Relaxed point defects in CaGa2Te4 (I422)

Each is one defect in a periodic cell, named by the atoms that it adds and removes. Nearby atoms may have rearranged, and its site needn't be the most stable one. Unless it was free, the lattice is the bulk crystal's, which may come from another functional.

One Te vacancy (Ca8Ga16Te31, charge +2), loosely relaxed in r2SCAN+rVV10:
55
Lattice="8.0609 -8.0609 6.657 8.0609 8.0609 6.657 -8.0609 -8.0609 6.657" pbc="T T T"
Ga 0.026 -4.017 3.329
Ga 3.991 0.024 3.296
Ca 4.206 3.984 3.509
Te 1.477 -5.454 4.997
Te -1.423 -2.554 4.975
Te 2.598 -1.433 4.985
Te 5.472 1.44 4.988
Ga 7.399 -4.45 6.232
Ga -4.045 -7.966 6.649
Ga 0.014 -4.006 6.644
Ca 0.04 -7.968 6.707
Ca 0.037 -0.031 6.736
Ga 4.055 -0.041 6.678
Te -2.605 -9.453 8.28
Te 5.487 -9.492 8.347
Te 2.6 -6.603 8.284
Te -5.493 -6.507 8.323
Te 6.491 -5.604 8.32
Te -1.421 -5.452 8.323
Te 1.47 -2.559 8.309
Te 5.584 -1.462 8.309
Te 2.64 1.428 8.349
Te 6.642 2.611 8.302
Te 9.535 5.499 8.323
Ca 4.123 4.071 9.923
Ga 4.014 -8.038 9.984
Ga 0.029 -4.005 9.968
Ca 3.956 -3.959 9.999
Ga 4.128 -0.009 9.981
Ga 7.645 -4.687 10.403
Te -1.491 -10.552 11.494
Te 6.702 -2.581 11.537
Te 1.478 -5.432 11.644
Te -1.4 -2.554 11.642
Te 10.66 -1.454 11.615
Te 2.627 -1.406 11.639
Te 13.583 1.437 11.631
Te 5.507 1.48 11.647
Te 2.58 -9.496 11.673
Te 5.466 -6.573 11.662
Te 1.445 -13.447 11.754
Te 9.606 -5.521 11.795
Ca -0.043 -7.889 13.121
Ga 4.022 -8.095 13.343
Ga 0.03 -4 13.317
Ca 0.074 -0.077 13.289
Ga 12.113 -0.016 13.305
Ga 8.101 -3.957 13.355
Te 5.44 -9.551 14.997
Te 2.539 -6.652 14.951
Te 6.646 -5.445 14.969
Te 9.565 -2.526 14.975
Ga 3.998 -8.068 16.605
Ca 4 -3.993 16.552
Ga 8.133 -3.995 16.59

One Te vacancy (Ca8Ga16Te31, charge -2), relaxed in r2SCAN+rVV10:
55
Lattice="8.0609 -8.0609 6.657 8.0609 8.0609 6.657 -8.0609 -8.0609 6.657" pbc="T T T"
Te 1.423 -5.494 4.997
Te -1.466 -2.605 4.976
Te 2.558 -1.473 4.984
Te 5.451 1.423 4.989
Ga 8.032 4.028 6.647
Ca 8.034 -7.805 6.717
Ga -0.023 -4.046 6.66
Ca -0.022 -0.025 6.678
Ga 3.987 -0.017 6.665
Te -2.615 -9.536 8.297
Te 5.497 -9.485 8.333
Te -5.453 -6.6 8.322
Te 2.606 -6.595 8.3
Te -1.446 -5.508 8.32
Te 6.787 -5.304 8.318
Te 1.437 -2.607 8.322
Te 5.496 -1.424 8.305
Te 2.559 1.417 8.332
Te 6.583 2.583 8.303
Te 9.485 5.469 8.312
Ga 8.689 -3.751 9.735
Ca 4.289 -4.049 9.926
Ga -4.045 -8.105 9.965
Ga 4.015 -8.061 9.98
Ga -0.005 -4.062 9.984
Ga 12.062 -0.066 9.986
Ga 4.036 0.011 9.993
Ga 8.043 4.007 9.969
Ga -0.055 -12.097 10.06
Ca 11.956 -4.124 10.233
Te -1.646 -10.656 11.517
Te 6.763 -2.562 11.534
Te 2.538 -9.528 11.608
Te -1.459 -2.592 11.619
Te 2.59 -1.446 11.642
Te 13.496 1.434 11.617
Te 5.491 1.459 11.644
Te 1.463 -13.4 11.747
Te 5.464 -6.658 11.68
Te 1.44 -5.487 11.669
Te 10.625 -1.489 11.68
Te 9.497 -5.681 11.774
Ca -0.094 -8.191 13.055
Ga 8.058 -4.081 13.225
Ga 3.961 -8.096 13.306
Ca 8.018 -0.084 13.296
Ga 4.044 0.001 13.292
Ga 12.091 -0.017 13.312
Ga 0.292 -11.472 13.546
Te 5.321 -9.647 14.962
Te 2.445 -6.771 14.989
Te 6.599 -5.49 14.967
Te 9.457 -2.637 14.975
Ca 4.007 -4.053 16.61
Ca 12.005 -4.075 16.653

One Te vacancy (Ca8Ga16Te31, charge +1, atomic moments summing to 0.6 μB), loosely relaxed in r2SCAN+rVV10:
55
Lattice="8.0609 -8.0609 6.657 8.0609 8.0609 6.657 -8.0609 -8.0609 6.657" pbc="T T T"
Ca -3.954 -3.984 3.291
Ga 0.023 -4.01 3.329
Ca 4.201 3.992 3.517
Te 1.48 -5.451 4.994
Te -1.42 -2.551 4.981
Te 2.601 -1.429 4.985
Te 5.475 1.444 4.99
Ga 7.297 -4.555 6.129
Ga 0.023 -4.007 6.645
Ga -4.044 -7.96 6.651
Ca 0.048 -7.984 6.685
Ca 0.035 -0.026 6.745
Ga 4.061 -0.041 6.684
Te -2.602 -9.441 8.276
Te 2.612 -6.595 8.281
Te -5.496 -6.5 8.321
Te 6.51 -5.586 8.317
Te -1.409 -5.461 8.324
Te 1.476 -2.555 8.313
Te 5.593 -1.467 8.311
Te 6.634 2.623 8.301
Te 9.536 5.505 8.322
Te 5.497 -9.482 8.351
Te 2.65 1.429 8.357
Ga -4.068 -8.028 9.949
Ga 4.032 -8.023 9.992
Ga 0.038 -4.008 9.973
Ca 3.988 -3.963 9.998
Ga 4.137 -0.01 9.981
Ga 7.538 -4.796 10.506
Te -1.49 -10.533 11.472
Te 2.578 -9.497 11.647
Te 1.489 -5.429 11.65
Te 6.715 -2.559 11.559
Te -1.398 -2.542 11.634
Te 10.657 -1.453 11.636
Te 2.628 -1.404 11.639
Te 13.591 1.44 11.595
Te 5.513 1.483 11.648
Te 1.469 -13.441 11.727
Te 5.47 -6.562 11.698
Te 9.624 -5.515 11.817
Ca -0.039 -7.892 13.114
Ga 0.026 -3.991 13.311
Ca 0.068 -0.045 13.289
Ga 12.13 -0.002 13.297
Ga 4.006 -8.105 13.374
Ga 8.119 -3.936 13.352
Te 5.438 -9.623 14.989
Te 2.468 -6.654 14.955
Te 6.661 -5.427 14.968
Te 9.578 -2.514 14.978
Ca 4.003 -3.996 16.543
Ga 3.989 -8.083 16.57
Ga 8.148 -3.977 16.593

One Te vacancy (Ca8Ga16Te31, charge -1, atomic moments summing to 0.6 μB), relaxed in r2SCAN+rVV10:
55
Lattice="8.0609 -8.0609 6.657 8.0609 8.0609 6.657 -8.0609 -8.0609 6.657" pbc="T T T"
Ga 4.01 -0.009 3.31
Ca 4.005 3.958 3.558
Te 1.435 -5.486 5.001
Te -1.456 -2.595 4.974
Te 2.576 -1.454 4.984
Te 5.466 1.433 4.989
Ca 8.036 -7.905 6.703
Ga -0.018 -4.037 6.657
Ga 4.02 -0.023 6.664
Ga 8.051 4.041 6.652
Ga 8.23 -3.661 6.95
Te -2.606 -9.506 8.316
Te 5.462 -9.516 8.333
Te -5.461 -6.573 8.309
Te 2.579 -6.629 8.294
Te -1.446 -5.492 8.322
Te 6.625 -5.467 8.32
Te 1.444 -2.594 8.315
Te 5.518 -1.432 8.319
Te 2.583 1.423 8.317
Te 6.603 2.586 8.3
Te 9.499 5.475 8.321
Ga 8.425 -3.871 9.686
Ca 4.186 -4.052 9.934
Ga 4.005 -8.068 9.989
Ga 0.006 -4.046 9.977
Ga 4.048 0.004 9.989
Ga 12.07 -0.041 9.975
Ga 8.053 4.011 9.974
Ga -0.023 -12.089 10.056
Te 6.734 -2.572 11.509
Te -1.539 -10.646 11.616
Te 2.545 -9.531 11.647
Te -1.436 -2.574 11.624
Te 10.62 -1.485 11.637
Te 2.592 -1.439 11.64
Te 13.509 1.431 11.621
Te 5.49 1.46 11.647
Te 5.462 -6.645 11.67
Te 9.509 -5.569 11.676
Te 1.456 -5.466 11.662
Te 1.451 -13.424 11.779
Ca -0.071 -8.088 13.074
Ga 8.069 -4.046 13.233
Ga 3.988 -8.086 13.311
Ca 8.041 -8.071 13.322
Ca 8.034 -0.055 13.29
Ga 4.034 0.012 13.299
Ga 12.084 -0.03 13.298
Te 5.359 -9.619 14.968
Te 2.474 -6.734 14.976
Te 6.62 -5.472 14.968
Te 9.47 -2.621 14.979
Ca 4.022 -4.05 16.623
Ca 12.034 -4.059 16.658

One Ca vacancy (Ca7Ga16Te32, charge -2), relaxed in r2SCAN+rVV10:
55
Lattice="8.0609 -8.0609 6.657 8.0609 8.0609 6.657 -8.0609 -8.0609 6.657" pbc="T T T"
Te 1.432 -5.496 5.01
Te -1.432 -2.589 4.969
Te 2.592 -1.43 4.979
Te 5.5 1.433 5.002
Ga -0.003 -4.029 6.648
Ga 4.042 -0.008 6.648
Te -2.597 -9.498 8.321
Te -5.471 -6.59 8.331
Te 2.601 -6.619 8.292
Te -1.426 -5.5 8.296
Te 6.598 -5.475 8.341
Te 1.44 -2.593 8.315
Te 9.501 -2.596 8.313
Te 5.507 -1.429 8.306
Te 2.592 1.432 8.303
Te 6.626 2.606 8.306
Te 9.531 5.484 8.349
Te 5.475 -9.527 8.366
Ga 0.04 -12.091 9.989
Ca 4.004 -12.069 9.978
Ga 4.013 -8.086 9.964
Ga -4.027 -8.019 9.962
Ca -4.002 -4.056 9.978
Ga -0.022 -4.045 9.988
Ca 4.063 -4.003 9.979
Ga 8.03 -4.028 9.963
Ga 4.038 -0.029 9.987
Ga 12.088 0.039 9.992
Ga 8.102 4.024 9.962
Ca 12.067 4.007 9.985
Te 1.465 -13.537 11.62
Te -1.44 -10.66 11.631
Te 5.468 -6.627 11.64
Te 9.493 -5.467 11.648
Te -1.463 -2.587 11.592
Te 6.636 -2.554 11.644
Te 2.592 -1.463 11.606
Te 10.668 -1.439 11.643
Te 5.466 1.439 11.643
Te 13.546 1.463 11.611
Te 2.558 -9.488 11.655
Te 1.444 -5.458 11.658
Ga -0.002 -12.156 13.305
Ca 0.002 -8.056 13.31
Ga 4.029 -8.068 13.306
Ca 8.057 -8.06 13.308
Ga 8.059 -4.016 13.305
Ga 0.001 -3.943 13.306
Ga 3.965 -0.002 13.305
Ca 8.063 0.001 13.306
Ga 12.178 -0.008 13.307
Te 2.566 -6.631 14.947
Te 5.473 -9.494 14.983
Te 6.63 -5.466 14.968
Te 9.496 -2.561 14.955

One Ga vacancy (Ca8Ga15Te32, charge -3), relaxed in r2SCAN+rVV10:
55
Lattice="8.0609 -8.0609 6.657 8.0609 8.0609 6.657 -8.0609 -8.0609 6.657" pbc="T T T"
Te 2.547 -1.42 4.948
Te 1.447 -5.469 5.005
Te -1.447 -2.59 4.976
Te 5.47 1.457 4.98
Ga 4.009 0.004 6.63
Ga 4.017 -8.078 6.676
Ga -0.006 -4.022 6.652
Ga 8.056 4.04 6.651
Te -2.579 -9.495 8.322
Te 5.472 -9.523 8.34
Te -5.446 -6.575 8.273
Te 2.551 -6.638 8.34
Te -1.448 -5.471 8.307
Te 6.494 -5.469 8.343
Te 1.446 -2.593 8.317
Te 5.45 -1.48 8.293
Te 2.578 1.426 8.3
Te 6.625 2.57 8.304
Te 9.496 5.492 8.315
Te 9.633 -2.588 8.351
Ga 8.068 -4.039 9.772
Ca 4.12 -4.097 9.941
Ca 12.007 -3.962 9.946
Ca -3.948 -12.029 10.015
Ga 4.023 -8.083 10.002
Ga -4.039 -8.03 9.955
Ga 0.003 -4.043 9.989
Ga 4.03 -0.023 9.958
Ga 12.093 0.031 10.005
Ga 8.064 4.021 9.971
Ga -0.002 -12.095 10.184
Te 1.563 -13.518 11.633
Te -1.57 -10.639 11.59
Te 9.467 -5.458 11.623
Te -1.438 -2.572 11.633
Te 6.66 -2.596 11.587
Te 2.584 -1.457 11.627
Te 5.509 1.424 11.608
Te 2.609 -9.539 11.673
Te 5.482 -6.634 11.654
Te 1.436 -5.492 11.666
Te 10.646 -1.431 11.653
Te 13.514 1.484 11.678
Ca 0.004 -15.826 13.309
Ca 0.001 -8.336 13.314
Ga 4.055 -8.056 13.329
Ca 8.061 -7.999 13.309
Ga 8.054 -4.021 13.309
Ca 8.06 -0.06 13.308
Ga 4.056 -0.021 13.285
Te 5.512 -9.48 15.02
Te 2.59 -6.604 14.971
Te 6.654 -5.462 15.006
Te 9.465 -2.597 15.014
Ca 11.999 -4.1 16.681

One Ga vacancy (Ca8Ga15Te32, charge -2, atomic moments summing to 0.6 μB), relaxed in r2SCAN+rVV10:
55
Lattice="8.0609 -8.0609 6.657 8.0609 8.0609 6.657 -8.0609 -8.0609 6.657" pbc="T T T"
Te 1.447 -5.47 5.002
Te -1.447 -2.589 4.972
Te 2.542 -1.421 4.964
Te 5.47 1.441 4.988
Ga 4.017 -0.009 6.637
Ga 4.02 -8.071 6.664
Ca 8.059 -7.796 6.659
Ga -0.006 -4.022 6.651
Ga 8.055 4.038 6.652
Te -2.584 -9.501 8.329
Te 5.476 -9.503 8.33
Te -5.454 -6.585 8.292
Te 2.547 -6.64 8.321
Te -1.446 -5.472 8.31
Te 6.498 -5.439 8.308
Te 1.446 -2.593 8.32
Te 9.634 -2.646 8.3
Te 5.456 -1.478 8.308
Te 2.591 1.434 8.311
Te 6.627 2.566 8.304
Te 9.495 5.491 8.314
Ga 8.067 -4.044 9.795
Ca 4.091 -4.092 9.949
Ca -3.978 -12.034 10.004
Ga 4.018 -8.069 9.991
Ga -4.044 -8.043 9.967
Ga 0.003 -4.042 9.989
Ca 12.044 -3.976 9.96
Ga 4.043 -0.014 9.968
Ga 12.099 0.024 9.994
Ca 3.973 3.971 10.008
Ga 8.064 4.02 9.971
Ga -0.01 -12.085 10.166
Te -1.578 -10.67 11.626
Te 5.476 -6.626 11.646
Te 9.47 -5.459 11.621
Te -1.433 -2.567 11.636
Te 6.655 -2.595 11.583
Te 2.577 -1.429 11.636
Te 10.648 -1.439 11.638
Te 5.514 1.426 11.622
Te 1.557 -13.467 11.684
Te 2.608 -9.532 11.655
Te 1.436 -5.492 11.665
Te 13.517 1.48 11.663
Ca -0.001 -8.313 13.303
Ga 4.053 -8.064 13.323
Ca 8.061 -8.01 13.309
Ga 8.055 -4.02 13.31
Ga 4.054 -0.008 13.295
Ca 8.059 -0.048 13.307
Te 5.517 -9.479 15.009
Te 2.582 -6.625 14.964
Te 6.652 -5.46 15.013
Te 9.468 -2.595 15.019

One interstitial Te atom (Ca8Ga16Te33, charge -2), relaxed in r2SCAN+rVV10:
57
Lattice="8.0609 -8.0609 6.657 8.0609 8.0609 6.657 -8.0609 -8.0609 6.657" pbc="T T T"
Te -0.005 -0.006 3.33
Te 1.461 -5.513 4.985
Te 5.517 1.458 4.986
Te -1.502 -2.702 5.057
Te 2.703 -1.497 5.062
Ca -0.001 -8.057 6.655
Ga 0 -4.122 6.682
Ga 4.129 -0.005 6.684
Ca 8.062 -8.056 6.939
Te 5.355 -9.56 8.247
Te 6.563 -5.352 8.247
Te -2.548 -9.525 8.346
Te -5.349 -6.561 8.253
Te 2.544 -6.599 8.317
Te 1.423 -2.59 8.306
Te 9.52 -2.542 8.327
Te 2.578 1.421 8.282
Te 6.596 2.546 8.341
Te 9.549 5.365 8.258
Te -1.463 -5.529 8.362
Te 5.528 -1.456 8.385
Ga -4.018 -8.06 9.989
Ga 4.013 -8.062 9.974
Ca -3.986 -3.984 9.984
Ga 0.002 -4.048 9.983
Ca 3.988 -3.987 9.982
Ga 8.062 -4.016 9.978
Ga 4.025 0.014 9.983
Ga 12.077 0.007 9.983
Ga 8.059 4.016 9.988
Te -1.46 -10.595 11.583
Te 2.543 -9.525 11.622
Te 1.466 -5.516 11.618
Te -1.427 -2.588 11.645
Te 6.597 -2.545 11.622
Te 10.587 -1.457 11.594
Te 5.512 1.466 11.612
Te 1.418 -13.544 11.683
Te 5.361 -6.572 11.707
Te 9.56 -5.347 11.715
Te 2.576 -1.417 11.657
Te 13.532 1.424 11.663
Ca 8.062 -8.058 13.034
Ga -0.002 -11.99 13.281
Ca 0.005 -8.054 13.313
Ga 3.943 -8.081 13.332
Ga -0.019 -4.115 13.29
Ga 8.049 -3.935 13.335
Ga 4.118 -0.018 13.288
Ga 11.995 0 13.28
Te 5.473 -9.485 14.977
Te 2.545 -6.591 15.004
Te 6.64 -5.483 14.952
Te 9.523 -2.544 15.024
Ca 4.072 -4.07 16.643
Ca 12.046 -4.074 16.64
Ga 8.065 -4.042 16.639

One interstitial Te atom (Ca8Ga16Te33, charge -1, atomic moments summing to 0.6 μB), relaxed in r2SCAN+rVV10:
57
Lattice="8.0609 -8.0609 6.657 8.0609 8.0609 6.657 -8.0609 -8.0609 6.657" pbc="T T T"
Te -0.004 -0.003 3.331
Te 1.463 -5.506 4.974
Te -1.491 -2.699 5.034
Te 2.704 -1.49 5.048
Te 5.507 1.464 4.972
Ga 8.028 3.958 6.63
Ca 0 -8.057 6.655
Ga 0.02 -4.103 6.679
Ga 4.116 0.011 6.683
Ca 8.062 -8.056 6.896
Te 5.359 -9.55 8.27
Te -5.358 -6.577 8.267
Te 2.554 -6.596 8.329
Te 6.572 -5.352 8.259
Te 1.43 -2.588 8.319
Te 9.525 -2.551 8.341
Te 2.579 1.43 8.293
Te 6.591 2.553 8.344
Te 9.539 5.364 8.273
Te -2.553 -9.53 8.352
Te -1.456 -5.517 8.352
Te 5.518 -1.449 8.381
Ga -4.003 -8.064 9.988
Ga 3.997 -8.063 9.979
Ga 0.001 -4.046 9.983
Ca 3.984 -3.983 9.983
Ga 8.059 -4.003 9.981
Ga 4.025 0.015 9.985
Ga 12.08 0.008 9.981
Ga 8.058 3.999 9.984
Te -1.453 -10.602 11.585
Te 2.549 -9.53 11.615
Te 1.458 -5.511 11.622
Te -1.433 -2.585 11.635
Te 6.593 -2.549 11.615
Te 10.601 -1.45 11.603
Te 2.575 -1.424 11.644
Te 5.504 1.461 11.621
Te 1.425 -13.541 11.672
Te 5.36 -6.581 11.693
Te 9.546 -5.355 11.703
Te 13.534 1.433 11.653
Ca 8.061 -8.057 13.079
Ga 0.012 -12.001 13.283
Ca 0.003 -8.056 13.312
Ga 3.954 -8.095 13.333
Ga 8.031 -3.951 13.336
Ga 4.103 -0.034 13.288
Ga 12.014 0.017 13.282
Te 5.476 -9.49 14.986
Te 2.551 -6.599 14.997
Te 6.633 -5.485 14.966
Te 9.518 -2.553 15.015
Ca 4.078 -12.043 16.641
Ca 4.076 -4.075 16.642
Ca 12.04 -4.08 16.64
Ga 8.066 -4.04 16.638

One interstitial Ca atom (Ca9Ga16Te32, charge +2), relaxed in r2SCAN+rVV10:
57
Lattice="8.0609 -8.0609 6.657 8.0609 8.0609 6.657 -8.0609 -8.0609 6.657" pbc="T T T"
Ca 4.016 -4.015 3.329
Te 1.463 -5.473 4.999
Te -1.421 -2.561 4.98
Te 2.559 -1.415 4.995
Te 5.476 1.468 4.988
Ga 4.037 -8.025 6.649
Ca -0.001 -8.058 6.655
Ga 0.034 -4.02 6.659
Ga 4.031 0.04 6.661
Ga 8.005 4.044 6.651
Te -2.586 -9.525 8.335
Te 5.497 -9.48 8.328
Te -5.504 -6.647 8.308
Te 2.584 -6.596 8.31
Te -1.45 -5.469 8.287
Te 6.643 -5.499 8.311
Te 9.526 -2.582 8.326
Te 5.471 -1.445 8.3
Te 2.614 1.481 8.34
Te 6.594 2.584 8.32
Te 9.475 5.501 8.316
Te 1.477 -2.613 8.352
Ga 0.001 -12.051 9.982
Ca 4.043 -12.077 9.981
Ga -3.989 -8.058 9.985
Ga 3.978 -8.057 9.982
Ca 8.06 -8.058 9.982
Ga 0.003 -4.081 9.984
Ca 4.044 -4.044 9.98
Ga 8.061 -3.989 9.981
Ca 12.073 -4.045 9.985
Ga 4.07 0.004 9.983
Ga 12.04 0.004 9.983
Ga 8.062 3.979 9.982
Te 1.479 -13.507 11.624
Te 2.58 -9.525 11.639
Te -1.483 -2.611 11.597
Te 6.595 -2.585 11.632
Te 2.613 -1.48 11.609
Te 13.507 1.478 11.617
Te -1.446 -10.65 11.669
Te 5.499 -6.644 11.651
Te 1.448 -5.464 11.697
Te 9.472 -5.503 11.657
Te 10.65 -1.449 11.676
Te 5.463 1.447 11.685
Ca 0 -0.002 12.748
Ga 0.042 -12.09 13.306
Ca 0 -8.059 13.312
Ga 4.04 -8.117 13.313
Ga 8.009 -4.032 13.314
Ga 4.023 -0.054 13.309
Ca 8.057 -8.062 13.875
Te 2.596 -6.611 14.925
Te 9.506 -2.592 14.943
Te 5.445 -9.542 15.023
Te 6.58 -5.446 15.007

One interstitial Ga atom (Ca8Ga17Te32, charge +3), relaxed in r2SCAN+rVV10:
57
Lattice="8.0609 -8.0609 6.657 8.0609 8.0609 6.657 -8.0609 -8.0609 6.657" pbc="T T T"
Ga -0.12 -1.326 3.355
Te 2.373 -1.346 4.925
Te 5.403 1.45 4.94
Te 1.559 -5.584 5.045
Te -1.503 -2.887 4.99
Ga 4.103 -7.915 6.635
Ga 3.925 0.139 6.649
Ga 7.909 3.97 6.6
Ga 0.153 -4.141 6.728
Ga 8.022 -3.952 6.665
Te 5.346 -1.451 8.215
Te 6.524 2.463 8.238
Te -2.655 -9.529 8.309
Te -5.568 -6.642 8.272
Te -1.426 -5.515 8.311
Te 6.613 -5.444 8.299
Te 1.454 -2.586 8.343
Te 9.474 -2.517 8.336
Te 9.481 5.286 8.346
Te 5.594 -9.458 8.389
Te 2.64 -6.596 8.352
Te 2.525 1.495 8.38
Ga -4.076 -8.042 9.918
Ga -0.019 -12.025 9.981
Ga 4.006 -8.061 10.032
Ga 0.003 -4.059 9.993
Ca 4.099 -4.029 9.986
Ga 8.05 -4.004 9.978
Ca 12.036 -4.024 9.964
Ga 3.999 -0.028 9.973
Ga 8.055 3.577 9.979
Te -1.492 -10.593 11.623
Te 5.602 -6.706 11.635
Te -1.463 -2.58 11.612
Te 6.607 -2.532 11.618
Te 2.559 -1.469 11.642
Te 5.46 1.42 11.63
Te 13.593 1.492 11.579
Te 1.451 -13.429 11.66
Te 2.621 -9.535 11.667
Te 1.466 -5.461 11.697
Te 9.507 -5.411 11.662
Te 10.754 -1.449 11.734
Ca 0 -8.086 13.249
Ga 4.099 -8.102 13.308
Ga 8.076 -3.943 13.292
Ga 3.987 -0.005 13.296
Ca 8.06 -0.044 13.339
Ca 8.04 -7.93 13.697
Te 2.642 -6.621 14.949
Te 6.587 -5.367 14.949
Te 5.504 -9.549 14.991
Te 9.517 -2.52 14.998
Ga 4.05 -8.084 16.636
Ca 11.997 -4.067 16.615
Ca 4.091 -4.043 16.628
Ca 8.094 -7.924 19.606

One interstitial Ga atom (Ca8Ga17Te32, charge +1), relaxed in r2SCAN+rVV10:
57
Lattice="8.0609 -8.0609 6.657 8.0609 8.0609 6.657 -8.0609 -8.0609 6.657" pbc="T T T"
Ga -0.015 -0.05 3.328
Te 1.461 -5.47 5.001
Te -1.437 -2.578 4.98
Te 2.576 -1.433 4.991
Te 5.473 1.463 4.987
Ga 4.036 -8.033 6.649
Ga 8.022 4.032 6.647
Ca 0.001 -8.057 6.655
Ga 0.025 -4.021 6.661
Ga 4.029 0.028 6.657
Ca 8.057 -0.002 6.655
Te -2.583 -9.517 8.336
Te 5.479 -9.5 8.324
Te -5.486 -6.629 8.298
Te 2.588 -6.598 8.312
Te -1.451 -5.469 8.297
Te 6.629 -5.484 8.311
Te 1.453 -2.584 8.34
Te 9.52 -2.584 8.326
Te 5.467 -1.445 8.312
Te 2.585 1.458 8.323
Te 6.595 2.584 8.317
Te 9.491 5.482 8.312
Ga 0.003 -12.076 9.982
Ga -4.01 -8.053 9.981
Ga 3.998 -8.059 9.985
Ga -0.002 -4.053 9.983
Ca 4.023 -4.019 9.986
Ga 8.066 -4.015 9.983
Ga 4.042 0.009 9.983
Ga 12.069 0.003 9.981
Ga 8.061 3.992 9.98
Te 1.452 -13.531 11.642
Te 2.581 -9.521 11.642
Te -1.456 -2.585 11.623
Te 6.604 -2.584 11.63
Te 2.588 -1.453 11.627
Te 13.535 1.456 11.629
Te -1.45 -10.651 11.652
Te 5.482 -6.63 11.658
Te 1.444 -5.472 11.673
Te 9.493 -5.485 11.667
Te 10.65 -1.444 11.663
Te 5.472 1.451 11.664
Ga 0.025 -12.086 13.309
Ga 4.027 -8.096 13.317
Ga 8.028 -4.025 13.314
Ga 4.035 -0.034 13.306
Ca 8.062 -8.054 13.494
Te 2.585 -6.614 14.95
Te 5.472 -9.515 14.999
Te 6.606 -5.469 14.99
Te 9.509 -2.586 14.961
Ca 4.036 -12.081 16.643
Ca 4.042 -4.04 16.637
Ca 12.074 -4.041 16.64
Ca 8.062 -8.053 19.797

Te in place of one Ca atom (Ca7Ga16Te33, charge +2), relaxed in r2SCAN+rVV10:
56
Lattice="8.0609 -8.0609 6.657 8.0609 8.0609 6.657 -8.0609 -8.0609 6.657" pbc="T T T"
Ga -0.021 -4.024 3.327
Ca -4.075 -4.238 3.55
Te 1.515 -5.422 4.981
Te -1.466 -2.607 4.989
Te 2.613 -1.439 4.975
Te 5.509 1.458 4.999
Ga 3.8 -8.005 6.624
Ga 4.086 -0.038 6.644
Ca -0.018 -8.061 6.664
Ga 0.019 -4.02 6.655
Ca 0.035 -0.007 6.691
Ga 7.991 3.993 6.674
Te 7.54 -8.09 6.959
Te 5.331 -9.494 8.232
Te -2.575 -9.506 8.331
Te -5.493 -6.65 8.28
Te -1.452 -5.469 8.305
Te 6.586 -5.39 8.26
Te 1.439 -2.576 8.338
Te 9.546 -2.595 8.292
Te 5.524 -1.522 8.296
Te 2.635 1.39 8.306
Te 9.335 5.612 8.263
Te 2.506 -6.561 8.353
Te 6.607 2.55 8.36
Ca -3.989 -11.979 9.934
Ca -4.071 -4.079 9.894
Ga -4.015 -8.026 9.977
Ga 3.974 -7.967 10.014
Ga -0.004 -4.034 9.982
Ga 8.123 -4.029 9.995
Ga 4.065 -0.091 9.97
Ca 3.948 -3.972 10.169
Te -1.375 -10.629 11.594
Te 2.626 -9.516 11.65
Te 5.504 -6.6 11.626
Te 9.537 -5.498 11.648
Te 6.65 -2.605 11.637
Te 2.559 -1.458 11.62
Te 10.563 -1.425 11.587
Te 1.379 -13.664 11.657
Te 1.421 -5.473 11.694
Te -1.49 -2.606 11.671
Te 5.495 1.362 11.663
Te 13.523 1.42 11.752
Ga 0.07 -12.069 13.249
Ca 0.018 -8.06 13.326
Ga 4.073 -8.048 13.313
Ga 8.127 -4.022 13.311
Ga 3.994 -0.068 13.3
Te 5.491 -9.5 15.002
Te 2.655 -6.54 14.965
Te 6.658 -5.454 14.962
Te 9.622 -2.6 14.978
Ga 4.03 -8.077 16.63
Ga 8.133 -4.053 16.625

Te in place of one Ga atom (Ca8Ga15Te33, charge +3), relaxed in r2SCAN+rVV10:
56
Lattice="8.0609 -8.0609 6.657 8.0609 8.0609 6.657 -8.0609 -8.0609 6.657" pbc="T T T"
Ga 3.909 0.018 3.383
Te 1.44 -5.482 4.995
Te -1.452 -2.578 4.961
Te 2.517 -1.46 5.033
Te 5.411 1.428 5.055
Ga 4.026 -7.951 6.638
Ga -4.028 -7.92 6.656
Ga -0.011 -4.021 6.655
Te 8.051 -4.028 6.66
Ga 4.015 -0.095 6.688
Ca 0.007 -0.01 6.663
Ga 8.058 4.045 6.653
Ca 8.055 7.942 6.665
Te 5.403 -9.486 8.267
Te -5.508 -6.573 8.309
Te 2.512 -6.596 8.269
Te -1.447 -5.484 8.326
Te 1.444 -2.582 8.336
Te 5.516 -1.488 8.316
Te 6.624 2.59 8.311
Te 9.493 5.484 8.33
Te -2.606 -9.56 8.538
Te 2.601 1.477 8.468
Te 9.552 -2.478 8.648
Te 6.607 -5.625 8.666
Ga 3.905 -8.069 9.937
Ca 11.997 3.979 9.934
Ca 4.099 4.07 9.909
Ga 0.001 -4.04 9.981
Ca 3.955 -3.985 10.032
Ga 4.147 -0.016 10.021
Ga 8.06 4.023 9.985
Ca -3.942 -4.077 10.057
Ga 8.08 -4.042 10.188
Te -1.494 -10.504 11.26
Te 1.448 -13.645 11.377
Te 5.456 -6.566 11.47
Te 10.658 -1.482 11.456
Te 2.542 -9.547 11.642
Te -1.433 -2.571 11.63
Te 1.44 -5.47 11.658
Te 6.574 -2.557 11.711
Te 2.662 -1.419 11.718
Te 5.548 1.468 11.672
Te 13.568 1.487 11.654
Te 9.567 -5.505 11.758
Ga 4.046 -8.197 13.287
Ca -0.006 -7.943 13.3
Ga 8.048 -4.026 13.313
Ca 8.064 0.008 13.303
Te 2.657 -6.64 14.883
Te 6.558 -5.511 14.886
Te 9.549 -2.559 14.897
Te 5.552 -9.525 14.956
Ga 8.055 -4.047 16.439
Ga 4.141 -8.039 16.588
